Relaxed point defects in Hf4TaN4 (I4/m)

Each is one defect in a periodic cell, named by the atoms that it adds and removes. Nearby atoms may have rearranged, and its site needn't be the most stable one. Unless it was free, the lattice is the bulk crystal's, which may come from another functional.

Mg in place of one Hf atom (Hf31MgN32Ta8), relaxed in r2SCAN:
72
Lattice="-7.0222 7.0222 0 7.0222 0 9.1239 14.0445 14.0445 18.2479" pbc="T T T"
Ta -0.002 0.004 0.001
N -1.391 4.2 2.278
Hf -4.927 7.739 2.266
Hf 1.42 2.819 4.576
N 0.695 4.913 4.565
N -2.107 6.338 4.558
Hf -2.812 8.441 4.564
N 4.2 1.399 6.846
Hf 0.699 4.934 6.847
N 2.826 5.63 6.849
N -1.391 11.222 6.849
Ta 3.524 3.509 6.852
Hf 2.095 7.739 6.86
Hf -0.686 9.123 6.855
N 6.352 2.104 9.125
Hf 5.639 4.194 9.125
Hf 2.827 5.598 9.125
N 4.914 6.336 9.125
N 2.099 7.729 9.125
Hf 4.197 8.429 9.125
Mg 1.416 9.818 9.125
N 0.707 11.901 9.125
N 8.431 2.823 11.396
Hf 7.725 4.905 11.39
Hf 4.929 6.329 11.402
N 4.2 8.426 11.4
Hf 6.326 9.123 11.41
Ta 3.516 10.537 11.431
N 5.628 11.227 11.406
N 2.823 12.641 11.398
Hf 2.094 14.736 11.402
Hf 9.843 5.613 13.689
Ta 7.032 7.031 13.689
N 9.138 7.716 13.687
N 6.341 9.139 13.691
Hf 8.442 9.841 13.674
Hf 5.619 11.232 13.691
N 7.717 11.935 13.685
N 4.915 13.36 13.692
Hf 4.21 15.464 13.687
Ta 10.538 10.537 15.944
Hf 11.951 6.329 15.973
N 11.222 8.426 15.975
N 8.431 9.845 15.979
Hf 7.725 11.928 15.984
N 9.846 12.641 15.976
Hf 9.116 14.736 15.972
Hf 6.326 16.145 15.965
N 5.628 18.249 15.969
Ta 14.038 7.044 18.249
N 13.345 9.143 18.249
Hf 12.623 11.232 18.249
Hf 9.814 12.634 18.249
N 11.924 13.358 18.249
N 9.134 14.734 18.249
Hf 11.227 15.455 18.249
Hf 8.43 16.86 18.249
N 7.715 18.96 18.249
N 15.449 9.851 20.527
Hf 14.743 11.956 20.527
Hf 11.949 13.354 20.529
N 11.222 15.444 20.528
Hf 13.358 16.145 20.519
Ta 10.546 17.554 20.523
N 9.848 19.675 20.525
Hf 16.865 12.635 22.81
Ta 14.054 14.054 22.809
N 16.16 14.738 22.812
N 13.364 16.161 22.808
Hf 12.641 18.254 22.807
Hf 18.971 13.354 25.093
N 15.449 16.873 25.095

Mg in place of one Ta atom (Hf32MgN32Ta7), relaxed in r2SCAN:
72
Lattice="-7.0222 7.0222 0 7.0222 0 9.1239 14.0445 14.0445 18.2479" pbc="T T T"
Mg 0 0 0
N -1.387 4.222 2.303
Hf -4.87 7.747 2.253
Hf 1.416 2.815 4.547
N 0.688 4.909 4.578
N -2.114 6.334 4.578
Hf -2.815 8.439 4.577
Ta 0 7.022 4.664
N 4.204 1.383 6.849
N 2.818 5.639 6.849
N -1.387 11.244 6.821
Ta 3.511 3.511 6.868
Hf 0.725 4.87 6.871
Hf 2.152 7.747 6.871
Hf -0.725 9.174 6.871
N 6.352 2.091 9.124
Hf 5.598 4.226 9.124
Hf 2.826 5.584 9.124
N 4.912 6.351 9.124
Ta 7.022 7.022 9.124
N 2.091 7.693 9.124
Hf 4.226 8.446 9.124
Hf 1.438 9.849 9.124
N 0.672 11.934 9.124
N 8.405 2.818 11.399
Hf 7.729 4.924 11.41
Hf 4.924 6.316 11.41
N 4.222 8.409 11.427
Hf 6.316 9.121 11.41
Ta 3.511 10.533 11.379
N 5.639 11.226 11.399
N 2.801 12.657 11.427
Hf 2.099 14.751 11.41
Hf 9.837 5.606 13.701
N 9.136 7.711 13.702
N 6.334 9.136 13.702
Hf 8.439 9.837 13.701
Hf 5.606 11.23 13.671
N 7.711 11.931 13.67
N 4.909 13.356 13.67
Hf 4.207 15.461 13.671
N 11.244 8.409 15.945
N 9.823 12.657 15.945
Hf 11.946 6.316 15.962
N 8.405 9.84 15.973
Ta 10.533 10.533 15.992
Hf 7.729 11.946 15.962
Hf 9.121 14.751 15.962
Hf 6.316 16.143 15.962
N 5.639 18.249 15.973
N 13.373 9.132 18.248
Hf 12.606 11.218 18.248
Hf 9.819 12.62 18.248
N 11.953 13.374 18.248
N 9.132 14.716 18.248
Hf 11.218 15.483 18.248
Hf 8.446 16.841 18.248
N 7.693 18.976 18.248
Hf 14.769 11.893 20.501
Hf 11.893 13.32 20.501
N 11.226 15.428 20.523
Hf 13.32 16.196 20.501
Ta 10.533 17.556 20.503
N 9.84 19.683 20.523
N 15.432 9.823 20.551
Ta 14.044 14.044 22.708
Hf 16.859 12.628 22.795
N 16.158 14.733 22.794
N 13.356 16.158 22.794
Hf 12.628 18.252 22.825
Hf 18.915 13.32 25.119
N 15.432 16.845 25.069

Mg in place of one N atom (Hf32MgN31Ta8), relaxed in r2SCAN:
72
Lattice="-7.0222 7.0222 0 7.0222 0 9.1239 14.0445 14.0445 18.2479" pbc="T T T"
N -1.417 4.188 2.309
Hf -4.913 7.706 2.291
Hf 1.421 2.781 4.598
N 0.696 4.892 4.626
N -2.105 6.334 4.553
Ta 0.005 7.021 4.581
Hf -2.812 8.432 4.563
N 4.175 1.386 6.839
Ta 3.506 3.49 6.825
Hf 0.697 4.937 6.847
Hf 2.109 7.706 6.835
Hf -0.684 9.128 6.839
N -1.417 11.21 6.818
N 2.859 5.616 6.851
N 6.306 2.049 9.125
Hf 5.405 4.081 9.125
Hf 2.811 5.611 9.125
N 4.879 6.326 9.125
Ta 0.017 7.035 9.125
N 2.139 7.66 9.125
Hf 4.211 8.443 9.125
Hf 1.438 9.699 9.125
Mg 0.598 12.095 9.125
N 8.448 2.774 11.449
Hf 5 6.335 11.378
N 4.197 8.428 11.42
Hf 6.316 9.154 11.435
Ta 3.507 10.545 11.387
N 5.62 11.243 11.404
N 2.858 12.655 11.444
Hf 2.036 14.703 11.384
Hf 7.773 4.844 11.606
N 7.718 11.914 13.624
Hf 9.856 5.615 13.713
N 9.151 7.703 13.684
N 6.334 9.129 13.69
Hf 8.443 9.804 13.653
Hf 5.601 11.221 13.676
N 4.917 13.356 13.698
Hf 4.21 15.454 13.687
Hf 7.773 11.866 15.768
N 8.448 9.796 15.926
N 9.88 12.655 15.93
Hf 6.316 16.177 15.94
Hf 12.022 6.335 15.996
N 11.219 8.428 15.954
Ta 10.529 10.545 15.988
Hf 9.058 14.703 15.99
N 5.62 18.266 15.971
Ta 13.956 7.339 18.249
N 13.318 9.264 18.249
Hf 12.647 11.267 18.249
Hf 10.004 12.669 18.249
N 11.999 13.404 18.249
N 9.159 14.787 18.249
Hf 11.219 15.452 18.249
Hf 8.438 16.888 18.249
N 7.721 18.976 18.249
N 15.452 9.858 20.529
Hf 14.742 11.96 20.527
N 11.197 15.43 20.535
Hf 13.36 16.151 20.535
Ta 10.529 17.535 20.549
N 9.881 19.66 20.524
Hf 11.95 13.361 20.558
Hf 16.878 12.637 22.786
Ta 14.05 14.043 22.793
N 16.174 14.725 22.815
N 13.357 16.151 22.808
Hf 12.624 18.243 22.823
Hf 18.972 13.361 25.065
N 15.452 16.881 25.093
